Relaxed structures: Fm-3m Co2FeAl(111) on Fm-3m MgO(100)

3 cells of Co2FeAl(111) on 5 of MgO(100), with [10-1] along [001]; the film is strained by +4.9% and +0.9% in the plane and −3.2% along its normal. The learned potential PET-MAD placed the film on the substrate, for up to three pairs of terminations. DFT then relaxed up to 6 Å on each side of the interface, with the rest of the substrate held and the rest of the film rigid, and the same atoms of each slab alone.

The interface (12 Al, 24 Co, 12 Fe, 45 Mg and 45 O atoms), relaxed in r2SCAN+rVV10:
138
Lattice="2.9591 2.9591 0 -8.8772 5.9181 0 0 0 44.8" pbc="T T F"
O -1.482 1.479 6.987
O 1.477 1.479 6.987
Mg -2.962 2.959 7.003
Mg -0.003 2.959 7.003
Mg 2.956 2.959 7.003
O -4.441 4.438 6.987
O -1.482 4.438 6.987
Mg -5.921 5.918 7.003
Mg -2.962 5.918 7.003
O -4.441 7.397 6.987
Mg -1.482 1.479 9.091
Mg 1.477 1.479 9.091
O -2.962 2.958 9.11
O -0.003 2.958 9.11
O 2.956 2.958 9.11
Mg -4.441 4.439 9.091
Mg -1.482 4.439 9.091
O -5.921 5.918 9.11
O -2.962 5.918 9.11
Mg -4.441 7.397 9.091
O -1.481 1.479 11.203
O 1.478 1.479 11.203
Mg -2.961 2.959 11.186
Mg -0.002 2.959 11.186
Mg 2.957 2.959 11.186
O -4.44 4.438 11.203
O -1.481 4.438 11.203
Mg -5.92 5.918 11.186
Mg -2.961 5.918 11.186
O -4.44 7.397 11.203
O 0 0 13.286
Mg -1.479 1.479 13.286
Mg 1.48 1.48 13.286
O -2.959 2.959 13.286
O 0 2.959 13.286
Mg -4.439 4.439 13.286
Mg -1.479 4.439 13.286
O -5.918 5.918 13.286
O -2.959 5.918 13.286
Mg -4.439 7.398 13.286
Mg 0 0 15.378
O -1.479 1.479 15.378
O 1.48 1.48 15.378
Mg -2.959 2.959 15.378
Mg 0 2.959 15.378
O -4.439 4.439 15.378
O -1.479 4.439 15.378
Mg -5.918 5.918 15.378
Mg -2.959 5.918 15.378
O -4.439 7.398 15.378
O 0 0 17.47
Mg -1.479 1.479 17.47
Mg 1.48 1.48 17.47
O -2.959 2.959 17.47
O 0 2.959 17.47
Mg -4.439 4.439 17.47
Mg -1.479 4.439 17.47
O -5.918 5.918 17.47
O -2.959 5.918 17.47
Mg -4.439 7.398 17.47
O 1.479 1.48 19.544
Mg 0 0 19.55
O -1.495 1.495 19.563
Mg -2.966 2.966 19.585
Mg -0.01 2.969 19.568
O -4.432 4.432 19.593
O -1.49 4.449 19.591
Mg -5.91 5.91 19.573
Mg -2.955 5.914 19.585
O -4.423 7.383 19.568
Mg 1.476 1.483 21.608
O -0.022 2.981 21.645
O -5.914 8.874 21.587
Mg -1.49 1.49 21.659
Mg -4.444 4.444 21.718
Mg -1.477 4.436 21.715
O -5.901 5.9 21.663
Mg -4.431 7.39 21.672
O -2.984 2.983 21.759
O -2.942 5.901 21.763
Mg -0.003 0.004 23.619
O 1.475 1.484 23.633
O -1.452 1.452 23.685
O -4.463 7.422 23.743
Mg 0.076 2.884 23.8
Mg -6.011 6.011 23.828
Mg -2.886 2.885 23.925
Mg -3.007 5.965 23.89
O -1.456 4.414 23.966
O -4.493 4.492 23.956
Co -4.734 4.731 25.908
Co -1.22 4.176 25.952
Co -0.144 0.133 26.245
Fe -4.294 7.246 26.773
Fe 0.51 2.438 26.892
Fe -3.279 3.274 26.974
Co -6.663 6.653 27.429
Co -1.659 1.649 27.533
Co -2.676 5.628 27.493
Al -4.985 4.977 28.346
Al -1.04 3.99 28.42
Al 2.932 2.975 28.527
Co 0.615 2.334 29.231
Co -4.295 7.245 29.179
Co -3.326 3.317 29.274
Fe -1.675 1.665 30.034
Fe -2.665 5.615 30.019
Fe -6.596 6.587 30.005
Co -1.014 3.961 30.823
Co -4.958 4.947 30.794
Co 2.94 2.968 30.856
Al 0.647 2.303 31.665
Al -3.299 3.289 31.665
Al -4.285 7.234 31.665
Co -1.655 1.645 32.454
Co -2.641 5.59 32.454
Co -6.586 6.577 32.454
Fe 2.948 2.96 33.242
Fe -0.997 3.946 33.242
Fe -4.943 4.933 33.242
Co 0.647 2.303 34.031
Co -3.299 3.289 34.031
Co -4.285 7.234 34.031
Al -1.655 1.645 34.82
Al -2.641 5.59 34.82
Al -6.586 6.577 34.82
Co 2.948 2.96 35.609
Co -0.997 3.946 35.609
Co -4.943 4.933 35.609
Fe 0.647 2.303 36.397
Fe -3.299 3.289 36.397
Fe -4.285 7.234 36.397
Co -1.655 1.645 37.186
Co -2.641 5.59 37.186
Co -6.586 6.577 37.186
Al 2.948 2.96 37.975
Al -0.997 3.946 37.975
Al -4.943 4.933 37.975

The strained slab of Fm-3m Co2FeAl(111) alone (12 Al, 24 Co and 12 Fe atoms), relaxed in r2SCAN+rVV10:
48
Lattice="2.9591 2.9591 0 -8.8772 5.9181 0 0 0 25.6" pbc="T T F"
Co -0.176 0.182 6.83
Co -1.162 4.127 6.829
Co -5.107 5.113 6.83
Fe 0.491 2.468 7.635
Fe -3.454 3.454 7.635
Fe -4.441 7.4 7.635
Co -1.801 1.798 8.218
Co -2.788 5.745 8.219
Co -6.734 6.731 8.218
Al -0.151 0.151 9.178
Al -1.138 4.096 9.178
Al -5.083 5.083 9.178
Co 0.518 2.441 9.963
Co -3.427 3.427 9.963
Co -4.413 7.373 9.963
Fe -1.778 1.778 10.759
Fe -2.765 5.724 10.759
Fe -6.71 6.71 10.759
Co -0.13 0.128 11.568
Co -1.117 4.074 11.568
Co -5.062 5.06 11.568
Al 0.54 2.418 12.406
Al -3.405 3.405 12.406
Al -4.391 7.35 12.406
Co -1.761 1.761 13.194
Co -2.747 5.706 13.194
Co -6.693 6.693 13.194
Fe -0.117 0.117 13.983
Fe -1.103 4.062 13.983
Fe -5.049 5.049 13.983
Co 0.54 2.418 14.772
Co -3.405 3.405 14.772
Co -4.391 7.35 14.772
Al -1.761 1.761 15.561
Al -2.747 5.706 15.561
Al -6.693 6.693 15.561
Co -0.117 0.117 16.349
Co -1.103 4.062 16.349
Co -5.049 5.049 16.349
Fe 0.54 2.418 17.138
Fe -3.405 3.405 17.138
Fe -4.391 7.35 17.138
Co -1.761 1.761 17.927
Co -2.747 5.706 17.927
Co -6.693 6.693 17.927
Al -0.117 0.117 18.716
Al -1.103 4.062 18.716
Al -5.049 5.049 18.716

The interface (12 Al, 24 Co, 12 Fe, 45 Mg and 45 O atoms), relaxed in r2SCAN+rVV10:
138
Lattice="2.9591 2.9591 0 -8.8772 5.9181 0 0 0 44.8" pbc="T T F"
O -1.482 1.479 6.954
O 1.477 1.479 6.954
Mg -2.962 2.959 6.97
Mg -0.003 2.959 6.97
Mg 2.956 2.959 6.97
O -4.441 4.438 6.954
O -1.482 4.438 6.954
Mg -5.921 5.918 6.97
Mg -2.962 5.918 6.97
O -4.441 7.397 6.954
Mg -1.482 1.479 9.058
Mg 1.477 1.479 9.058
O -2.962 2.958 9.077
O -0.003 2.958 9.077
O 2.956 2.958 9.077
Mg -4.441 4.439 9.058
Mg -1.482 4.439 9.058
O -5.921 5.918 9.077
O -2.962 5.918 9.077
Mg -4.441 7.397 9.058
O -1.481 1.479 11.17
O 1.478 1.479 11.17
Mg -2.961 2.959 11.152
Mg -0.002 2.959 11.152
Mg 2.957 2.959 11.152
O -4.44 4.438 11.17
O -1.481 4.438 11.17
Mg -5.92 5.918 11.152
Mg -2.961 5.918 11.152
O -4.44 7.397 11.17
O 0 0 13.252
Mg -1.479 1.479 13.252
Mg 1.48 1.48 13.252
O -2.959 2.959 13.252
O 0 2.959 13.252
Mg -4.439 4.439 13.252
Mg -1.479 4.439 13.252
O -5.918 5.918 13.252
O -2.959 5.918 13.252
Mg -4.439 7.398 13.252
Mg 0 0 15.345
O -1.479 1.479 15.345
O 1.48 1.48 15.345
Mg -2.959 2.959 15.345
Mg 0 2.959 15.345
O -4.439 4.439 15.345
O -1.479 4.439 15.345
Mg -5.918 5.918 15.345
Mg -2.959 5.918 15.345
O -4.439 7.398 15.345
O 0 0 17.437
Mg -1.479 1.479 17.437
Mg 1.48 1.48 17.437
O -2.959 2.959 17.437
O 0 2.959 17.437
Mg -4.439 4.439 17.437
Mg -1.479 4.439 17.437
O -5.918 5.918 17.437
O -2.959 5.918 17.437
Mg -4.439 7.398 17.437
Mg -2.952 2.952 19.516
O -1.47 4.429 19.512
O -4.451 4.451 19.51
Mg -2.97 5.929 19.517
Mg -0.001 0.001 19.564
O -1.464 1.464 19.553
O 1.478 1.482 19.571
Mg 0.013 2.946 19.551
Mg -5.934 5.934 19.552
O -4.457 7.416 19.555
O -2.95 2.95 21.558
Mg -1.468 4.427 21.57
Mg -4.459 4.459 21.568
O -2.972 5.93 21.558
Mg -1.478 1.479 21.683
Mg 1.479 1.481 21.726
O 0.019 2.94 21.685
O -5.946 5.946 21.684
Mg -4.446 7.406 21.689
O -0.004 0.004 21.78
Mg -3.037 3.036 23.598
O -4.427 4.426 23.566
O -1.493 4.451 23.604
Mg -2.89 5.848 23.604
O 1.468 1.492 23.931
O -1.582 1.583 23.855
Mg -0.078 3.038 23.858
Mg -5.832 5.833 23.88
O -4.354 7.313 23.882
Mg -0.018 0.019 23.958
Fe -3.772 6.734 25.913
Fe -2.186 2.191 25.975
Fe -7.351 7.355 25.991
Co -1.775 4.739 26.508
Co -0.719 0.72 26.768
Co -5.776 5.778 26.781
Al -0.126 3.089 27.427
Al -4.068 4.075 27.361
Al -5.076 8.037 27.566
Co -2.413 2.415 28.236
Co -3.406 6.373 28.206
Co -7.368 7.37 28.303
Fe -1.763 4.723 29.043
Fe -5.697 5.7 29.149
Fe -0.778 0.778 29.16
Co -4.051 4.051 29.846
Co -0.125 3.084 29.88
Co -5.04 8.002 29.935
Al -2.41 2.411 30.692
Al -3.375 6.336 30.678
Al -7.341 7.343 30.715
Co -0.749 0.748 31.535
Co -1.736 4.694 31.535
Co -5.681 5.68 31.535
Fe -0.092 3.05 32.324
Fe -4.037 4.036 32.324
Fe -5.024 7.982 32.324
Co -2.393 2.392 33.112
Co -3.38 6.338 33.112
Co -7.325 7.324 33.112
Al -0.749 0.748 33.901
Al -1.736 4.694 33.901
Al -5.681 5.68 33.901
Co -0.092 3.05 34.69
Co -4.037 4.036 34.69
Co -5.024 7.982 34.69
Fe -2.393 2.392 35.479
Fe -3.38 6.338 35.479
Fe -7.325 7.324 35.479
Co -0.749 0.748 36.267
Co -1.736 4.694 36.267
Co -5.681 5.68 36.267
Al -0.092 3.05 37.056
Al -4.037 4.036 37.056
Al -5.024 7.982 37.056
Co -2.393 2.392 37.845
Co -3.38 6.338 37.845
Co -7.325 7.324 37.845

The strained slab of Fm-3m Co2FeAl(111) alone (12 Al, 24 Co and 12 Fe atoms), relaxed in r2SCAN+rVV10:
48
Lattice="2.9591 2.9591 0 -8.8772 5.9181 0 0 0 25.6" pbc="T T F"
Fe 1.471 1.506 6.874
Fe -2.475 2.492 6.874
Fe -3.461 6.438 6.874
Co -0.82 0.835 7.553
Co -1.806 4.78 7.553
Co -5.751 5.767 7.553
Al -0.154 3.129 8.306
Al -4.099 4.115 8.306
Al -5.086 8.06 8.306
Co -2.447 2.464 9.138
Co -3.433 6.409 9.138
Co -7.379 7.395 9.138
Fe -0.796 0.81 9.994
Fe -1.782 4.756 9.994
Fe -5.727 5.742 9.994
Co -0.134 3.107 10.758
Co -4.079 4.094 10.758
Co -5.065 8.039 10.758
Al -2.426 2.442 11.579
Al -3.412 6.387 11.579
Al -7.358 7.373 11.579
Co -0.775 0.788 12.406
Co -1.761 4.734 12.406
Co -5.707 5.72 12.406
Fe -0.117 3.09 13.194
Fe -4.063 4.076 13.194
Fe -5.049 8.022 13.194
Co -2.419 2.432 13.983
Co -3.405 6.378 13.983
Co -7.351 7.364 13.983
Al -0.775 0.788 14.772
Al -1.761 4.734 14.772
Al -5.707 5.72 14.772
Co -0.117 3.09 15.561
Co -4.063 4.076 15.561
Co -5.049 8.022 15.561
Fe -2.419 2.432 16.349
Fe -3.405 6.378 16.349
Fe -7.351 7.364 16.349
Co -0.775 0.788 17.138
Co -1.761 4.734 17.138
Co -5.707 5.72 17.138
Al -0.117 3.09 17.927
Al -4.063 4.076 17.927
Al -5.049 8.022 17.927
Co -2.419 2.432 18.716
Co -3.405 6.378 18.716
Co -7.351 7.364 18.716

The interface (12 Al, 24 Co, 12 Fe, 45 Mg and 45 O atoms), relaxed in r2SCAN+rVV10:
138
Lattice="2.9591 2.9591 0 -8.8772 5.9181 0 0 0 44.8" pbc="T T F"
O -1.482 1.479 6.883
O 1.477 1.479 6.883
Mg -2.962 2.959 6.899
Mg -0.003 2.959 6.899
Mg 2.956 2.959 6.899
O -4.441 4.438 6.883
O -1.482 4.438 6.883
Mg -5.921 5.918 6.899
Mg -2.962 5.918 6.899
O -4.441 7.397 6.883
Mg -1.482 1.479 8.987
Mg 1.477 1.479 8.987
O -2.962 2.958 9.006
O -0.003 2.958 9.006
O 2.956 2.958 9.006
Mg -4.441 4.439 8.987
Mg -1.482 4.439 8.987
O -5.921 5.918 9.006
O -2.962 5.918 9.006
Mg -4.441 7.397 8.987
O -1.481 1.479 11.099
O 1.478 1.479 11.099
Mg -2.961 2.959 11.082
Mg -0.002 2.959 11.082
Mg 2.957 2.959 11.082
O -4.44 4.438 11.099
O -1.481 4.438 11.099
Mg -5.92 5.918 11.082
Mg -2.961 5.918 11.082
O -4.44 7.397 11.099
O 0 0 13.182
Mg -1.479 1.479 13.182
Mg 1.48 1.48 13.182
O -2.959 2.959 13.182
O 0 2.959 13.182
Mg -4.439 4.439 13.182
Mg -1.479 4.439 13.182
O -5.918 5.918 13.182
O -2.959 5.918 13.182
Mg -4.439 7.398 13.182
Mg 0 0 15.274
O -1.479 1.479 15.274
O 1.48 1.48 15.274
Mg -2.959 2.959 15.274
Mg 0 2.959 15.274
O -4.439 4.439 15.274
O -1.479 4.439 15.274
Mg -5.918 5.918 15.274
Mg -2.959 5.918 15.274
O -4.439 7.398 15.274
O 0 0 17.367
Mg -1.479 1.479 17.367
Mg 1.48 1.48 17.367
O -2.959 2.959 17.367
O 0 2.959 17.367
Mg -4.439 4.439 17.367
Mg -1.479 4.439 17.367
O -5.918 5.918 17.367
O -2.959 5.918 17.367
Mg -4.439 7.398 17.367
Mg -2.96 2.96 19.444
O -1.478 4.437 19.435
O -1.457 1.457 19.462
Mg 0.011 2.948 19.468
O -4.458 4.458 19.459
Mg -5.923 5.923 19.484
Mg -2.97 5.929 19.469
O -7.385 7.385 19.496
O -4.451 7.41 19.496
Mg -5.909 8.869 19.482
O 0.034 2.925 21.547
O -2.955 2.955 21.463
Mg -1.483 4.442 21.492
O -2.985 5.944 21.539
Mg -1.47 1.47 21.561
Mg -4.452 4.452 21.566
Mg -7.394 7.395 21.616
Mg -4.43 7.389 21.634
O -5.95 5.95 21.697
O -5.887 8.846 21.703
Mg -2.962 2.961 23.501
O -1.471 4.43 23.49
O -1.511 1.511 23.588
O -4.405 4.405 23.566
Mg -0.095 3.054 23.697
Mg -2.85 5.809 23.72
Mg -0.083 0.084 23.845
Mg -5.817 5.817 23.92
O 1.401 1.559 24.016
O -4.37 7.329 24.023
Al 1.257 1.704 25.941
Al -4.099 7.061 25.972
Al -2.995 3.002 26.28
Co -1.264 1.266 26.688
Co -2.32 5.283 26.789
Co -6.16 6.165 26.952
Fe -4.582 4.586 27.514
Fe -5.558 8.52 27.49
Fe -0.601 3.566 27.577
Co 1.03 1.932 28.355
Co -3.911 6.873 28.404
Co -2.902 2.905 28.515
Al -1.239 1.241 29.18
Al -2.267 5.228 29.215
Al -6.193 6.197 29.269
Co -0.596 3.553 29.973
Co -4.534 4.537 30.001
Co -5.53 8.492 29.987
Fe 1.052 1.909 30.791
Fe -3.882 6.843 30.799
Fe -2.894 2.893 30.85
Co -1.243 1.242 31.643
Co -2.23 5.188 31.643
Co -6.175 6.174 31.643
Al -0.586 3.544 32.431
Al -4.531 4.53 32.431
Al -5.517 8.476 32.431
Co 1.058 1.9 33.22
Co -2.887 2.886 33.22
Co -3.874 6.832 33.22
Fe -1.243 1.242 34.009
Fe -2.23 5.188 34.009
Fe -6.175 6.174 34.009
Co -0.586 3.544 34.798
Co -4.531 4.53 34.798
Co -5.517 8.476 34.798
Al 1.058 1.9 35.587
Al -2.887 2.886 35.587
Al -3.874 6.832 35.587
Co -1.243 1.242 36.375
Co -2.23 5.188 36.375
Co -6.175 6.174 36.375
Fe -0.586 3.544 37.164
Fe -4.531 4.53 37.164
Fe -5.517 8.476 37.164
Co 1.058 1.9 37.953
Co -2.887 2.886 37.953
Co -3.874 6.832 37.953

The strained slab of Fm-3m Co2FeAl(111) alone (12 Al, 24 Co and 12 Fe atoms), relaxed in r2SCAN+rVV10:
48
Lattice="2.9591 2.9591 0 -8.8772 5.9181 0 0 0 25.6" pbc="T T F"
Al 0.911 2.046 6.843
Al -3.035 3.033 6.843
Al -4.02 6.977 6.842
Co -1.376 1.379 7.588
Co -2.362 5.324 7.588
Co -6.307 6.31 7.587
Fe -0.707 3.669 8.273
Fe -4.652 4.655 8.272
Fe -5.638 8.601 8.273
Co 0.942 2.022 9.195
Co -3.003 3.008 9.195
Co -3.989 6.954 9.195
Al -1.35 1.355 9.98
Al -2.337 5.3 9.98
Al -6.282 6.287 9.98
Co -0.687 3.65 10.754
Co -4.632 4.636 10.754
Co -5.618 8.582 10.754
Fe 0.962 2.001 11.576
Fe -2.984 2.987 11.576
Fe -3.97 6.933 11.575
Co -1.333 1.336 12.406
Co -2.32 5.281 12.406
Co -6.265 6.268 12.406
Al -0.676 3.638 13.194
Al -4.621 4.624 13.194
Al -5.608 8.569 13.194
Co 0.968 1.993 13.983
Co -2.977 2.98 13.983
Co -3.964 6.925 13.983
Fe -1.333 1.336 14.772
Fe -2.32 5.281 14.772
Fe -6.265 6.268 14.772
Co -0.676 3.638 15.561
Co -4.621 4.624 15.561
Co -5.608 8.569 15.561
Al 0.968 1.993 16.349
Al -2.977 2.98 16.349
Al -3.964 6.925 16.349
Co -1.333 1.336 17.138
Co -2.32 5.281 17.138
Co -6.265 6.268 17.138
Fe -0.676 3.638 17.927
Fe -4.621 4.624 17.927
Fe -5.608 8.569 17.927
Co 0.968 1.993 18.716
Co -2.977 2.98 18.716
Co -3.964 6.925 18.716
